Relaxed point defects in Pt2Si3 (P63/mmc)

Each is one defect in a periodic cell, named by the atoms that it adds and removes. Nearby atoms may have rearranged, and its site needn't be the most stable one. Unless it was free, the lattice is the bulk crystal's, which may come from another functional.

Sb in place of one Pt atom (Pt27SbSi42), relaxed in r2SCAN:
70
Lattice="-9.7744 3.3859 0 1.9549 -10.1578 0 0 0 12.0109" pbc="T T T"
Si -0.328 -9.213 0.733
Si -5.838 -5.824 0.698
Si -7.94 -2.163 0.691
Si -2.096 -5.76 0.778
Si -4.09 -2.367 0.779
Si -0.189 -2.385 0.809
Si -6.076 1.068 0.81
Sb -7.966 -4.617 1.468
Pt -2.184 -8.013 1.674
Pt -0.169 -4.684 1.666
Pt -4.045 -4.614 1.651
Pt -2.172 -1.267 1.666
Pt -6.015 -1.199 1.665
Pt -8.071 2.155 1.679
Si -1.908 -3.381 2.983
Si -3.796 -6.727 3.126
Si -3.848 0.04 3.091
Si -7.737 0.076 3.113
Si -5.667 -3.279 3.209
Si -0.005 -6.547 3.348
Si -9.594 3.253 3.349
Pt -7.7 -4.447 4.132
Pt -1.781 -7.803 4.397
Pt -3.718 -4.401 4.354
Pt 0.144 -4.318 4.378
Pt -5.689 -1.051 4.372
Pt -1.804 -1.047 4.383
Pt -7.563 2.328 4.39
Si -7.699 -2.182 5.15
Si 0.143 -8.961 5.225
Si -5.722 -5.545 5.154
Si -1.805 -5.544 5.249
Si -3.756 -2.167 5.259
Si 0.168 -2.116 5.285
Si -5.669 1.177 5.282
Si -7.66 -4.443 6.652
Si -1.813 -7.824 6.826
Si -3.765 -4.42 6.77
Si 0.124 -4.403 6.799
Si -5.725 -1.063 6.784
Si -1.816 -1.043 6.825
Si -7.63 2.317 6.803
Pt 0.216 -8.9 7.628
Pt -5.693 -5.552 7.57
Pt -7.676 -2.197 7.564
Pt -1.823 -5.525 7.661
Pt -3.764 -2.175 7.673
Pt 0.188 -2.149 7.689
Pt -5.688 1.168 7.706
Si -5.855 -3.388 8.889
Si -7.811 -0.001 8.926
Si -3.913 -6.781 8.953
Si -0.028 -6.754 8.958
Si -0.047 -0.042 9.034
Si -2.012 -3.411 9.056
Si -4.011 -0.073 9.105
Pt -0.211 -9.168 10.324
Pt -5.954 -5.758 10.296
Pt -7.971 -2.231 10.291
Pt -2.077 -5.768 10.364
Pt -4.105 -2.366 10.374
Pt -0.219 -2.322 10.382
Pt -6.067 1.067 10.4
Si -7.959 -4.569 10.706
Si -4.007 -4.608 11.224
Si -0.161 -4.576 11.238
Si -5.988 -1.172 11.241
Si -2.124 -7.99 11.254
Si -2.137 -1.237 11.257
Si -8.02 2.165 11.253

Sb in place of one Si atom (Pt28SbSi41), relaxed in r2SCAN:
70
Lattice="-9.7744 3.3859 0 1.9549 -10.1578 0 0 0 12.0109" pbc="T T T"
Si -0.004 -9.025 0.751
Si -5.859 -5.642 0.751
Si -1.955 -5.643 0.775
Si -3.953 -2.296 0.758
Si -0.002 -2.262 0.751
Si -7.831 -2.2 0.758
Si -5.809 1.11 0.758
Pt -1.931 -7.897 1.648
Pt -3.919 -4.537 1.648
Pt -0.015 -4.496 1.648
Pt -7.819 -4.422 1.611
Pt -2.035 -1.174 1.611
Pt -5.865 -1.129 1.646
Pt -7.74 2.211 1.611
Si -3.882 -6.798 3.003
Si 0.009 -6.734 3.003
Si -5.863 -3.371 3.003
Si -1.992 -3.397 3.003
Si -7.807 -0.009 3.003
Si -3.924 -0.006 3.003
Sb 0 0 3.003
Pt -1.931 -7.897 4.358
Pt -3.919 -4.537 4.358
Pt -0.015 -4.496 4.358
Pt -7.819 -4.422 4.395
Pt -2.035 -1.174 4.395
Pt -5.865 -1.129 4.359
Pt -7.74 2.211 4.395
Si -1.955 -5.643 5.231
Si -3.953 -2.296 5.247
Si -7.831 -2.2 5.247
Si -5.809 1.11 5.247
Si -0.004 -9.025 5.254
Si -5.859 -5.642 5.254
Si -0.002 -2.262 5.254
Si -1.941 -7.896 6.783
Si -7.818 -4.498 6.803
Si -3.912 -4.529 6.783
Si -0.011 -4.505 6.783
Si -5.865 -1.129 6.786
Si -1.969 -1.136 6.803
Si -7.806 2.248 6.803
Pt 0.007 -9.032 7.657
Pt -5.871 -5.648 7.657
Pt -1.955 -5.643 7.65
Pt -3.921 -2.271 7.654
Pt -7.826 -2.241 7.654
Pt -0.001 -2.25 7.657
Pt -5.847 1.126 7.654
Si -3.906 -6.772 9.008
Si -0.002 -6.769 9.008
Si -5.879 -3.387 9.008
Si -1.957 -3.389 9.008
Si -7.813 0.013 9.008
Si -3.902 -0.012 9.008
Si 0 0 9.008
Pt 0.007 -9.032 10.36
Pt -5.871 -5.648 10.36
Pt -1.955 -5.643 10.366
Pt -3.921 -2.271 10.362
Pt -7.826 -2.241 10.362
Pt -0.001 -2.25 10.36
Pt -5.847 1.126 10.362
Si -1.941 -7.896 11.233
Si -7.818 -4.498 11.213
Si -3.912 -4.529 11.233
Si -0.011 -4.505 11.233
Si -5.865 -1.129 11.23
Si -1.969 -1.136 11.213
Si -7.806 2.248 11.213
